Relaxed surfaces of Ga2Be3Si6O18 (P6/mcc)

Miller indices refer to the conventional cell with roughly a = 9.4 Å, c = 9.2 Å. A slab's termination, or an adsorbate's site, needn't be the most stable one. Unless it was free, the lattice is the bulk crystal's, which may come from another functional.

A (10-12) slab with BeGa6Si6O22 beyond the crystal's formula (Be16Ga16O112Si36), relaxed in r2SCAN:
180
Lattice="9.3376 0 0 0 18.6081 0 0 0 28.604" pbc="T T F"
O 6.478 0.224 7.597
O 7.529 9.528 7.597
O 3.72 9.152 7.931
O 0.949 18.456 7.931
Ga 8.373 0.035 8.134
Ga 5.633 9.339 8.134
O 0.939 9.192 8.568
O 3.73 18.496 8.568
O 5.92 7.632 8.704
O 8.086 16.936 8.704
Si 5.361 0.228 8.769
Si 8.646 9.532 8.769
Si 2.539 8.857 9
Si 2.13 18.161 9
O 8.301 1.427 9.406
O 5.509 1.78 9.426
O 5.705 10.732 9.406
O 8.497 11.084 9.426
O 3.916 4.94 9.651
O 2.638 7.339 9.682
O 0.752 14.244 9.651
O 2.031 16.643 9.682
Ga 4.765 3.402 9.957
O 8.089 8.571 9.99
Ga 9.242 12.706 9.957
O 5.917 17.875 9.99
Be 7.046 2.105 10.147
Si 6.674 7.75 10.098
Be 6.96 11.41 10.147
Si 7.332 17.054 10.098
O 1.81 0.612 10.24
O 2.858 9.916 10.24
O 6.54 3.727 10.403
O 7.466 13.031 10.403
Si 3.106 6.037 10.551
Si 1.563 15.341 10.551
O 6.972 6.312 10.716
O 7.035 15.616 10.716
Be 2.261 1.918 10.846
Be 2.408 11.222 10.846
Ga 9.227 0.947 10.992
Ga 4.779 10.251 10.992
O 5.641 8.491 11.143
O 8.365 17.795 11.143
O 3.644 2.548 11.249
O 1.81 5.241 11.169
O 1.025 11.852 11.249
O 2.859 14.545 11.169
O 0.994 2.67 11.258
O 3.674 11.974 11.258
Si 7.119 4.899 11.388
Si 6.888 14.203 11.388
O 8.659 4.619 11.625
O 5.348 13.923 11.625
O 7.566 1.739 11.708
O 6.441 11.043 11.708
Si 0.827 4.18 11.868
O 3.99 6.501 11.872
Si 3.842 13.484 11.868
O 0.679 15.805 11.872
Be 4.713 7.921 12.291
Be 9.294 17.225 12.291
O 0.678 0.089 12.621
O 3.991 9.393 12.621
O 6.35 4.871 12.823
O 7.657 14.175 12.823
Si 3.922 2.462 12.882
Si 0.747 11.766 12.882
O 5.398 1.949 13.148
O 8.609 11.253 13.148
Si 6.992 1.715 13.214
Si 7.015 11.019 13.214
O 2.84 1.398 13.373
O 1.828 10.702 13.373
O 3.66 3.905 13.546
O 1.048 4.089 13.474
O 1.009 13.209 13.546
O 3.621 13.393 13.474
Ga 4.667 5.595 13.576
Ga 0.001 14.899 13.576
O 5.367 7.392 13.704
O 8.64 16.696 13.704
O 7.25 0.302 13.917
Si 1.557 0.574 13.888
O 6.757 9.607 13.917
Si 3.112 9.878 13.888
O 7.635 2.911 14.107
O 6.371 12.215 14.107
Be 6.996 4.396 14.267
Be 2.327 4.505 14.337
Be 7.01 13.7 14.267
Be 2.341 13.809 14.337
O 2.967 5.99 14.497
O 1.702 15.294 14.497
Si 6.226 8.327 14.716
O 2.581 8.598 14.687
Si 7.781 17.631 14.716
O 2.088 17.903 14.687
O 0.698 1.509 14.9
O 3.971 10.813 14.9
Ga 9.336 3.306 15.028
Ga 4.67 12.61 15.028
O 5.717 4.812 15.13
O 8.329 4.996 15.058
O 8.29 14.116 15.13
O 5.678 14.3 15.058
O 7.509 7.503 15.231
O 6.497 16.807 15.231
Si 2.323 7.186 15.39
Si 2.346 16.49 15.39
O 0.729 6.952 15.456
O 3.94 16.256 15.456
Si 8.59 6.439 15.722
Si 5.416 15.743 15.722
O 1.681 4.03 15.781
O 2.988 13.334 15.781
O 5.347 8.812 15.983
O 8.66 18.116 15.983
Be 0.044 0.98 16.313
Be 4.625 10.284 16.313
O 8.659 2.4 16.732
Si 5.496 4.721 16.736
O 5.347 11.704 16.732
Si 8.511 14.025 16.736
O 2.897 7.162 16.896
O 1.772 16.466 16.896
O 3.99 4.282 16.979
O 0.679 13.586 16.979
Si 2.45 4.002 17.216
Si 2.219 13.306 17.216
O 5.663 6.231 17.346
O 8.343 15.535 17.346
O 6.479 3.66 17.435
O 8.313 6.353 17.355
O 7.527 12.964 17.435
O 5.693 15.657 17.355
O 0.972 0.41 17.461
O 3.697 9.714 17.461
Ga 4.559 7.954 17.612
Ga 0.11 17.258 17.612
Be 6.93 6.983 17.758
Be 7.076 16.287 17.758
O 2.303 2.589 17.888
O 2.366 11.893 17.888
Si 7.774 2.864 18.053
Si 6.232 12.168 18.053
O 1.871 5.174 18.201
O 2.797 14.478 18.201
O 6.479 8.289 18.364
O 7.527 17.593 18.364
Si 2.006 1.151 18.506
Be 2.377 6.795 18.457
Si 2.663 10.455 18.506
Be 2.291 16.1 18.457
O 3.42 0.33 18.614
Ga 0.096 5.499 18.647
O 1.249 9.634 18.614
Ga 4.573 14.803 18.647
O 7.306 1.562 18.922
O 6.7 10.866 18.922
O 8.585 3.961 18.953
O 5.421 13.265 18.953
O 0.84 7.121 19.178
O 3.632 7.473 19.198
O 3.828 16.425 19.178
O 1.036 16.778 19.198
Si 7.207 0.044 19.604
Si 6.799 9.348 19.604
Si 0.692 8.673 19.835
Si 3.977 17.977 19.835
O 1.252 1.269 19.9
O 3.417 10.573 19.9
O 8.399 9.013 20.036
O 5.607 18.317 20.036
Ga 3.705 8.866 20.47
Ga 0.964 18.17 20.47
O 5.618 9.053 20.673
O 8.388 18.357 20.673
O 1.809 8.676 21.007
O 2.86 17.981 21.007

A (10-12) slab with BeGa6Si6O24 beyond the crystal's formula (Be16Ga16O114Si36), relaxed in r2SCAN:
182
Lattice="9.3376 0 0 0 18.6081 0 0 0 28.604" pbc="T T F"
O 6.514 0.074 7.633
O 7.517 9.559 7.627
O 0.989 18.35 7.896
O 3.7 9.194 7.952
Ga 8.47 0.033 8.169
Ga 5.588 9.408 8.162
O 5.945 7.685 8.639
O 0.927 9.229 8.582
O 3.77 18.373 8.56
O 8.071 16.921 8.675
Si 5.371 0.113 8.828
Si 8.645 9.546 8.81
O 2.938 2.867 9.006
Si 2.52 8.901 9.03
Si 2.167 18.132 9.007
O 8.335 1.419 9.38
O 5.576 1.631 9.435
O 5.698 10.771 9.432
O 8.492 11.089 9.459
O 2.607 7.397 9.703
O 0.753 14.256 9.671
O 2.037 16.637 9.718
Ga 4.592 3.255 9.811
O 3.97 5.039 9.765
O 8.079 8.55 9.992
Ga 9.244 12.721 9.995
O 5.923 17.735 10.021
Be 7.028 2.076 10.128
Si 6.66 7.729 10.075
Si 7.382 17.021 10.131
O 1.835 0.659 10.151
Be 6.962 11.421 10.197
Be 2.342 2.188 10.345
O 6.427 3.668 10.322
O 2.851 9.961 10.259
O 7.472 13.011 10.47
Si 3.045 6.091 10.587
O 6.907 6.262 10.622
Si 1.578 15.335 10.587
O 7.17 15.57 10.739
Be 2.421 11.264 10.887
Ga 9.336 1.026 10.975
Ga 4.778 10.272 11.025
O 1.015 2.723 11.111
O 1.73 5.312 11.148
O 5.607 8.47 11.096
O 8.453 17.797 11.089
O 2.878 14.535 11.18
O 3.674 2.487 11.313
Si 7.033 4.831 11.294
O 1.033 11.888 11.273
O 3.705 11.991 11.295
O 8.586 4.578 11.549
Si 6.919 14.196 11.458
O 7.588 1.729 11.676
O 6.448 11.018 11.734
O 5.366 13.968 11.673
Si 0.773 4.179 11.79
O 3.915 6.561 11.911
Si 3.864 13.503 11.914
O 0.713 15.802 11.907
Be 4.705 7.928 12.299
Be 0.015 17.251 12.294
O 0.749 0.119 12.582
O 4.023 9.41 12.637
O 6.311 4.863 12.762
Si 3.923 2.436 12.9
Si 0.753 11.776 12.908
O 7.686 14.17 12.887
Si 7.002 1.716 13.182
O 5.415 1.947 13.197
Si 7.027 11.015 13.243
O 8.622 11.229 13.152
O 1.846 10.699 13.343
O 1.017 4.068 13.398
O 3.649 3.908 13.54
Ga 4.649 5.571 13.543
O 3.618 13.396 13.51
O 2.891 1.411 13.557
O 1.011 13.197 13.602
Ga 0.017 14.92 13.637
O 5.379 7.379 13.687
O 8.689 16.727 13.704
O 7.324 0.326 13.896
Si 1.573 0.579 13.903
O 6.76 9.599 13.935
Si 3.121 9.891 13.893
O 7.645 2.932 14.054
O 6.395 12.213 14.129
Be 6.992 4.403 14.201
Be 2.303 4.496 14.265
Be 7.035 13.709 14.339
Be 2.346 13.802 14.403
O 2.942 5.992 14.475
O 1.692 15.273 14.55
Si 6.216 8.314 14.711
O 2.577 8.606 14.669
Si 7.765 17.626 14.701
O 2.013 17.879 14.708
O 0.649 1.478 14.9
O 3.959 10.826 14.917
Ga 9.321 3.285 14.967
O 8.327 5.008 15.002
O 6.447 16.794 15.047
O 5.719 4.809 15.094
Ga 4.689 12.634 15.061
O 5.689 14.297 15.064
O 8.321 14.137 15.206
O 7.492 7.506 15.261
Si 2.31 7.19 15.361
O 3.923 16.258 15.407
Si 2.336 16.489 15.422
O 0.715 6.976 15.452
O 1.651 4.035 15.717
Si 8.585 6.429 15.696
Si 5.414 15.769 15.704
O 3.026 13.342 15.842
O 5.314 8.795 15.967
O 8.589 18.086 16.022
Be 9.322 0.954 16.31
Be 4.632 10.277 16.305
O 8.624 2.403 16.697
Si 5.474 4.702 16.69
O 5.423 11.644 16.693
Si 8.564 14.026 16.814
O 3.971 4.237 16.931
O 2.89 7.187 16.87
O 1.75 16.476 16.928
Si 2.418 4.009 17.145
O 0.752 13.627 17.055
O 5.633 6.214 17.309
O 8.304 6.317 17.331
Si 2.304 13.374 17.31
O 5.664 15.718 17.29
O 6.459 3.67 17.424
O 0.885 0.408 17.514
O 3.731 9.735 17.508
O 7.608 12.893 17.456
O 8.323 15.482 17.493
Ga 4.56 7.933 17.579
Ga 0.002 17.179 17.629
Be 6.917 6.941 17.717
O 2.168 2.635 17.865
Si 7.759 2.87 18.016
O 2.431 11.943 17.982
Si 6.293 12.114 18.017
O 1.865 5.194 18.134
O 6.487 8.244 18.345
O 2.91 14.537 18.282
Be 6.995 16.017 18.259
Be 2.376 6.784 18.407
Si 1.956 1.184 18.473
Si 2.677 10.476 18.529
Be 2.309 16.129 18.476
O 7.503 17.546 18.453
O 3.414 0.47 18.583
Ga 0.094 5.484 18.609
O 1.259 9.655 18.612
O 5.368 13.166 18.839
Ga 4.746 14.95 18.793
O 7.3 1.568 18.886
O 8.584 3.949 18.933
O 6.731 10.808 18.901
O 0.846 7.116 19.145
O 3.64 7.434 19.172
O 3.762 16.574 19.169
O 1.003 16.786 19.224
Si 7.17 0.073 19.597
Si 6.818 9.304 19.574
O 6.399 15.338 19.598
Si 0.693 8.659 19.794
Si 3.966 18.092 19.776
O 1.266 1.284 19.929
O 8.411 8.976 20.022
O 3.393 10.52 19.965
O 5.568 18.44 20.044
Ga 3.75 8.797 20.442
Ga 0.868 18.172 20.435
O 5.638 9.011 20.652
O 8.349 18.463 20.708
O 1.821 8.646 20.977
O 2.824 18.131 20.971

A (10-12) slab with BeGa6Si6O24 beyond the crystal's formula (Be16Ga16O114Si36, net moment 4 μB), relaxed in r2SCAN:
182
Lattice="9.3376 0 0 0 18.6081 0 0 0 28.604" pbc="T T F"
O 7.527 9.565 7.596
O 6.408 18.591 7.695
O 3.711 9.201 7.931
O 1.075 18.294 7.911
Ga 5.626 9.369 8.133
Ga 8.671 0.055 8.27
O 0.936 9.225 8.567
O 7.865 17.057 8.578
O 5.906 7.654 8.662
O 3.751 18.364 8.665
Si 8.64 9.532 8.773
Si 5.31 0.12 8.966
O 2.951 2.745 8.955
Si 2.535 8.9 9.007
Si 2.172 18.092 9.1
O 8.353 1.45 9.377
O 5.566 1.663 9.423
O 5.711 10.743 9.42
O 8.497 11.069 9.465
O 2.623 7.4 9.702
O 0.732 14.241 9.686
Ga 4.588 3.327 9.832
O 3.981 5.049 9.754
O 2.036 16.596 9.759
O 8.078 8.541 9.965
Ga 9.245 12.682 9.992
Be 7.025 2.113 10.136
Si 6.656 7.724 10.063
Si 7.352 17.042 10.132
O 1.806 0.622 10.214
O 2.865 9.96 10.244
Be 6.966 11.39 10.181
O 5.897 17.777 10.154
O 6.445 3.67 10.336
Be 2.337 2.138 10.379
O 7.474 13.001 10.46
Si 3.077 6.096 10.579
O 6.941 6.266 10.634
Si 1.57 15.288 10.617
O 7.194 15.554 10.649
Be 2.441 11.255 10.882
Ga -0.001 1.049 11.031
Ga 4.79 10.239 11.001
O 8.5 17.775 11.022
O 1.027 2.727 11.113
O 5.635 8.465 11.125
O 1.75 5.311 11.15
O 2.87 14.505 11.196
O 3.671 2.487 11.293
Si 7.049 4.845 11.307
O 1.055 11.885 11.275
O 3.726 11.982 11.299
Si 6.923 14.196 11.425
O 8.595 4.554 11.568
O 5.364 14.01 11.643
O 7.585 1.707 11.67
O 6.447 11.018 11.726
Si 0.794 4.194 11.799
O 3.917 6.564 11.928
Si 3.882 13.486 11.917
O 0.71 15.785 11.926
Be 4.712 7.929 12.302
Be 0.012 17.232 12.289
O 0.705 0.115 12.617
O 4.016 9.405 12.628
O 6.311 4.861 12.766
Si 3.917 2.438 12.887
Si 0.759 11.771 12.906
O 7.673 14.201 12.865
O 8.618 11.253 13.143
Si 6.995 1.717 13.183
O 5.408 1.937 13.169
Si 7.024 11.021 13.231
O 1.029 4.063 13.411
O 1.836 10.692 13.358
O 2.883 1.394 13.514
O 3.65 3.9 13.534
Ga 4.639 5.59 13.533
O 3.638 13.399 13.514
O 1.019 13.199 13.599
Ga 0.014 14.903 13.639
O 5.379 7.386 13.7
O 8.663 16.716 13.685
O 7.311 0.323 13.892
Si 1.57 0.579 13.912
O 6.761 9.615 13.943
Si 3.12 9.879 13.887
O 7.643 2.929 14.048
O 6.39 12.231 14.106
Be 6.979 4.407 14.207
Be 2.317 4.487 14.286
Be 7.021 13.718 14.318
Be 2.358 13.798 14.397
O 2.948 5.974 14.498
O 1.695 15.276 14.556
Si 6.218 8.326 14.717
O 2.577 8.59 14.661
Si 7.768 17.626 14.692
O 2.026 17.882 14.712
O 0.674 1.489 14.919
O 3.959 10.819 14.904
Ga 9.324 3.302 14.965
O 8.318 5.006 15.005
O 5.699 4.806 15.09
Ga 4.698 12.615 15.071
O 5.688 14.305 15.07
O 6.454 16.811 15.09
O 7.501 7.513 15.245
O 8.309 14.142 15.193
Si 2.314 7.184 15.373
O 3.929 16.268 15.435
Si 2.343 16.488 15.421
O 0.72 6.952 15.461
O 1.665 4.004 15.739
Si 8.579 6.434 15.698
Si 5.42 15.767 15.717
O 3.027 13.344 15.838
O 5.322 8.8 15.976
O 8.632 18.09 15.987
Be 9.326 0.973 16.315
Be 4.625 10.276 16.302
O 8.628 2.42 16.678
Si 5.456 4.719 16.687
O 5.421 11.641 16.676
Si 8.544 14.011 16.805
O 2.891 7.187 16.878
O 1.753 16.498 16.934
O 3.974 4.195 16.961
O 0.742 13.651 17.036
Si 2.414 4.009 17.179
O 5.612 6.223 17.305
O 8.283 6.32 17.329
Si 2.289 13.36 17.297
O 5.667 15.718 17.311
O 6.467 3.7 17.408
O 3.702 9.74 17.479
O 7.587 12.894 17.454
O 8.311 15.478 17.491
O 0.838 0.43 17.582
Ga 4.547 7.966 17.603
Ga 0.001 17.156 17.573
Be 6.896 6.95 17.722
O 2.144 2.651 17.955
Si 7.768 2.917 17.987
O 2.396 11.939 17.97
Si 6.26 12.109 18.025
O 1.864 5.204 18.144
Be 7.001 16.067 18.225
O 2.893 14.535 18.268
Be 2.372 6.815 18.423
O 6.472 8.245 18.36
O 7.532 17.583 18.39
O 3.44 0.428 18.45
Si 1.986 1.163 18.472
Si 2.682 10.481 18.541
Be 2.312 16.092 18.468
Ga 0.092 5.523 18.612
O 1.26 9.664 18.639
O 7.302 1.609 18.845
O 5.357 13.156 18.85
Ga 4.749 14.878 18.772
O 8.606 3.964 18.918
O 6.714 10.805 18.902
O 0.84 7.136 19.139
O 3.627 7.462 19.184
O 3.772 16.542 19.181
O 0.985 16.755 19.227
Si 7.165 0.113 19.504
Si 6.803 9.305 19.597
O 6.386 15.46 19.649
Si 4.027 18.085 19.638
Si 0.697 8.673 19.831
O 3.432 10.551 19.942
O 5.587 18.449 19.939
O 1.472 1.148 20.026
O 8.402 8.98 20.037
Ga 0.666 18.15 20.334
Ga 3.712 8.836 20.471
O 5.627 9.004 20.673
O 8.263 18.519 20.693
O 2.929 18.222 20.909
O 1.81 8.64 21.008

A (10-12) slab with Ga4O6 beyond the crystal's formula (Be18Ga16O114Si36), relaxed in r2SCAN:
184
Lattice="9.3376 0 0 0 18.6081 0 0 0 28.604" pbc="T T F"
O 7.673 9.776 7.5
O 6.65 18.463 7.514
O 1.09 18.174 7.782
Ga 8.548 18.341 8.062
O 3.4 8.565 8.215
Ga 6.004 9.661 8.179
O 3.885 18.252 8.462
Be 4.257 7.343 8.578
O 5.805 7.85 8.554
O 0.836 9.402 8.631
Si 5.515 18.55 8.676
Si 8.621 9.751 8.829
O 8.29 16.687 8.815
Si 2.265 18.064 8.907
O 3.066 2.95 8.963
O 8.438 1.149 9.304
O 5.741 1.457 9.349
Si 2.259 8.931 9.295
O 3.838 6.158 9.383
O 5.664 10.9 9.427
O 8.434 11.227 9.533
Ga 4.657 2.943 9.698
O 0.842 14.27 9.696
O 2.144 16.611 9.736
O 7.876 8.72 9.87
O 6.037 17.627 9.939
O 1.918 0.606 10.024
Be 7.162 1.667 10.026
Be 2.403 2.176 10.143
Si 6.561 7.777 10.058
O 2.858 10.206 10.139
Ga 9.228 12.853 10.108
O 6.201 3.825 10.208
Si 7.505 16.966 10.169
Be 6.949 11.562 10.309
O 2.008 7.726 10.351
O 6.933 6.325 10.482
Si 2.864 6.337 10.649
O 7.467 13.083 10.631
Si 1.631 15.375 10.635
Ga 0.173 0.891 10.862
Be 2.425 11.447 10.89
O 1.021 2.652 10.976
O 1.804 5.18 10.998
O 5.476 8.489 11.032
O 7.208 15.622 10.972
Si 6.991 4.841 11.148
Ga 4.717 10.345 11.061
O 8.499 17.803 11.167
O 3.703 2.315 11.269
O 8.568 4.556 11.295
O 1.028 11.951 11.338
O 2.91 14.555 11.266
O 3.729 12.052 11.396
O 7.571 1.72 11.562
Si 0.747 4.107 11.615
O 6.404 11.019 11.746
Si 6.931 14.26 11.655
O 5.387 14.001 11.859
O 3.826 6.591 11.969
Si 3.875 13.563 12.048
O 0.748 15.792 11.958
Be 4.624 7.944 12.324
Be 0.065 17.252 12.34
O 0.876 0.076 12.563
O 3.954 9.437 12.612
O 6.364 4.96 12.66
Si 3.925 2.395 12.841
Si 0.736 11.8 12.974
Si 7.006 1.705 13.069
O 8.595 11.237 13.128
O 7.72 14.177 13.06
O 5.431 1.983 13.19
O 0.971 4.07 13.236
Si 7.003 11.047 13.267
O 3.629 3.916 13.396
O 1.799 10.697 13.418
Ga 4.65 5.541 13.464
O 2.923 1.435 13.644
O 3.596 13.416 13.631
O 5.361 7.404 13.669
O 0.993 13.193 13.703
O 7.328 0.328 13.817
Ga 0.029 14.958 13.762
O 8.73 16.753 13.759
Si 1.614 0.556 13.919
O 7.67 2.947 13.909
O 6.731 9.615 13.923
Si 3.099 9.903 13.917
Be 7.026 4.416 14.068
Be 2.269 4.484 14.098
O 6.39 12.237 14.155
O 2.948 5.968 14.449
Be 7.069 13.721 14.506
Be 2.311 13.789 14.536
Si 6.238 8.302 14.687
O 2.606 8.59 14.681
O 1.667 15.258 14.695
Si 7.724 17.649 14.685
O 0.608 1.452 14.845
Ga 9.309 3.247 14.841
O 2.009 17.877 14.787
O 8.345 5.012 14.901
O 3.977 10.801 14.935
O 5.742 4.789 14.973
O 6.415 16.77 14.96
Ga 4.687 12.664 15.14
O 7.538 7.508 15.186
O 5.709 14.289 15.208
Si 2.335 7.158 15.337
O 8.367 14.135 15.368
O 3.906 16.222 15.414
O 1.618 4.028 15.544
O 0.742 6.968 15.476
Si 2.332 16.5 15.535
Si 8.602 6.405 15.63
Si 5.412 15.81 15.763
O 2.974 13.245 15.944
O 5.384 8.768 15.992
O 8.461 18.129 16.041
Be 9.273 0.953 16.264
Be 4.714 10.261 16.28
O 8.589 2.413 16.646
Si 5.462 4.642 16.556
O 5.512 11.614 16.635
O 3.951 4.204 16.745
Si 2.406 3.945 16.949
O 2.933 7.186 16.858
Si 8.59 14.098 16.989
O 1.767 16.485 17.042
O 5.608 6.153 17.208
O 6.428 3.65 17.338
O 8.31 6.254 17.266
O 0.77 13.649 17.309
O 5.634 15.89 17.335
O 0.839 0.402 17.437
Ga 4.621 7.86 17.543
Si 2.346 13.364 17.456
O 2.13 2.583 17.632
O 3.862 9.716 17.572
O 7.534 13.025 17.606
O 8.317 15.553 17.628
Be 6.912 6.758 17.714
Ga 9.164 17.314 17.742
Si 7.707 2.83 17.969
O 1.871 5.122 17.973
Si 6.473 11.868 17.955
O 2.404 11.88 18.122
Be 2.389 6.643 18.295
O 7.33 10.479 18.253
Si 1.833 1.239 18.435
O 3.137 14.38 18.396
Ga 0.11 5.352 18.496
O 6.48 7.999 18.465
Si 2.776 10.428 18.546
Be 6.935 16.029 18.461
Be 2.175 16.538 18.578
O 7.42 17.599 18.58
O 3.3 0.578 18.665
O 1.462 9.485 18.734
O 7.194 1.594 18.867
O 8.495 3.935 18.907
Ga 4.681 15.262 18.906
O 0.904 6.978 19.071
O 3.673 7.305 19.177
O 5.5 12.047 19.221
Si 7.078 9.274 19.309
O 3.596 16.748 19.255
O 0.899 17.056 19.3
O 6.272 15.255 19.641
Si 7.073 0.141 19.697
O 1.047 1.518 19.789
Si 0.717 8.454 19.775
Si 3.822 18.263 19.928
O 8.502 8.803 19.973
O 3.533 10.355 20.05
Be 5.081 10.862 20.026
O 5.452 18.561 20.142
Ga 3.334 8.544 20.425
O 5.938 9.64 20.389
Ga 0.79 18.472 20.542
O 8.247 0.031 20.822
O 1.664 8.429 21.104
O 2.687 18.351 21.09

A (10-12) slab with Ga4 beyond the crystal's formula (Be18Ga16O108Si36), relaxed in r2SCAN:
178
Lattice="9.3376 0 0 0 18.6081 0 0 0 28.604" pbc="T T F"
Ga 6.594 8.561 6.453
O 7.967 9.542 7.388
Ga 9.095 0.884 7.479
O 1.297 18.263 7.963
O 3.162 8.307 8.205
O 5.756 7.697 8.487
Be 4.237 7.269 8.553
Si 8.562 9.663 8.834
O 6.621 17.651 8.861
Ga 4.83 3.269 9.009
O 0.819 9.462 8.981
O 3.889 18.269 8.963
Si 2.262 18.088 9.186
O 5.792 1.51 9.448
O 8.506 1.57 9.364
Si 2.247 8.817 9.377
O 3.848 6.122 9.49
O 8.319 11.238 9.455
Si 5.37 18.575 9.501
O 0.778 14.329 9.62
Si 6.449 7.77 9.933
O 7.752 8.755 9.918
O 2.109 16.619 9.94
Ga 9.283 12.826 9.958
Be 7.182 2.145 10.053
O 3.024 10.139 10.105
O 6.64 3.723 10.2
O 1.858 0.628 10.297
Si 7.075 17.231 10.381
Be 7.246 11.625 10.52
O 6.846 6.369 10.579
O 2.068 7.73 10.58
O 7.106 15.624 10.566
O 7.575 13.117 10.682
Si 1.559 15.328 10.68
Be 2.318 1.991 10.793
Si 2.919 6.324 10.758
Be 2.486 11.406 10.764
Ga 9.302 0.963 10.891
O 5.367 8.476 10.995
O 8.49 17.723 10.981
O 5.724 17.937 11.025
O 1.906 5.135 11.114
O 3.693 2.499 11.174
Si 7.11 4.888 11.183
Ga 4.595 10.182 11.227
O 1.081 11.896 11.185
O 1.014 2.684 11.285
O 2.794 14.425 11.259
O 3.754 11.988 11.394
O 8.69 4.79 11.498
Si 6.885 14.378 11.503
O 6.321 10.974 11.571
O 5.339 14.027 11.646
O 7.624 1.698 11.678
Si 0.8 4.193 11.81
Si 3.871 13.527 12.004
O 0.631 15.729 11.966
O 3.869 6.543 12.098
Be 9.305 17.247 12.301
Be 4.684 7.865 12.367
O 0.7 0.064 12.588
O 6.398 4.889 12.687
Si 3.941 2.439 12.754
O 3.936 9.34 12.763
O 8.534 11.325 12.831
Si 0.736 11.778 12.828
O 7.568 14.391 12.95
Si 7 1.712 13.15
Si 6.972 11.067 13.13
O 5.426 2.025 13.163
O 1.696 10.597 13.342
O 2.875 1.415 13.41
O 1.008 4.186 13.434
O 3.645 3.908 13.45
Ga 4.718 5.485 13.474
O 0.995 13.159 13.572
O 3.609 13.423 13.588
O 5.516 7.363 13.655
Ga 9.316 14.963 13.703
O 8.631 16.759 13.727
Si 1.599 0.541 13.847
O 6.82 9.625 13.793
O 7.245 0.348 13.953
O 7.686 2.948 14.01
Si 2.989 9.871 13.979
O 6.316 12.259 13.959
Be 7.053 4.409 14.125
Be 2.356 4.442 14.258
Be 6.981 13.763 14.346
Be 2.284 13.796 14.479
O 3.021 5.946 14.645
Si 6.349 8.334 14.624
O 1.652 15.257 14.593
O 2.093 17.857 14.652
O 2.517 8.58 14.811
Si 7.739 17.664 14.757
O 0.706 1.446 14.877
Ga 0.021 3.242 14.902
O 3.821 10.842 14.949
O 5.729 4.782 15.016
O 8.342 5.046 15.031
Ga 4.619 12.72 15.129
O 8.33 14.019 15.17
O 5.693 14.297 15.154
O 6.463 16.79 15.194
O 7.642 7.608 15.262
O 3.912 16.18 15.441
Si 2.366 7.139 15.474
Si 2.337 16.493 15.455
O 1.77 3.814 15.654
Si 8.602 6.427 15.776
O 0.804 6.88 15.773
O 5.402 8.865 15.841
Si 5.397 15.766 15.85
O 2.94 13.316 15.917
O 8.638 18.141 16.017
Be 4.654 10.34 16.237
Be 0.033 0.958 16.303
O 5.469 11.662 16.506
O 8.707 2.476 16.638
Si 5.466 4.678 16.6
Si 8.538 14.012 16.794
O 1.714 16.507 16.926
O 3.999 4.177 16.958
O 3.017 7.231 17.032
Si 2.453 3.827 17.102
O 0.648 13.415 17.106
O 5.584 6.217 17.21
O 6.544 3.78 17.344
O 8.324 15.521 17.319
O 8.256 6.309 17.419
Ga 4.743 8.023 17.377
Si 2.228 13.317 17.421
O 5.645 15.706 17.43
O 7.432 13.071 17.491
O 3.614 0.268 17.579
O 0.847 0.482 17.623
O 3.97 9.729 17.609
Ga 0.036 17.242 17.713
Be 6.852 6.799 17.84
Si 6.419 11.881 17.846
Be 7.02 16.214 17.811
Si 7.779 2.877 17.924
O 1.763 5.088 17.923
O 2.231 2.581 18.038
O 7.27 10.475 18.024
O 2.492 11.836 18.024
Be 2.092 6.581 18.084
Si 2.262 0.974 18.223
O 7.48 17.577 18.307
O 2.697 14.482 18.404
O 6.314 8.066 18.499
Ga 0.055 5.379 18.646
Be 2.155 16.06 18.551
O 7.229 1.586 18.665
O 1.585 9.45 18.685
Si 2.888 10.435 18.671
O 8.559 3.876 18.984
O 1.018 6.968 19.148
O 5.49 12.083 19.114
Si 3.968 18.238 19.102
Si 7.091 9.388 19.226
O 0.832 16.635 19.24
O 3.545 16.695 19.155
Si 7.076 0.117 19.418
O 8.519 8.744 19.624
Ga 4.507 14.935 19.595
O 5.448 18.544 19.641
O 2.716 0.554 19.743
Si 0.776 8.542 19.77
O 3.581 10.508 20.117
Be 5.1 10.937 20.051
O 6.175 9.898 20.399
O 8.041 18.55 20.641
Ga 0.24 17.319 21.126
O 1.372 8.663 21.215
Ga 2.743 9.646 22.15
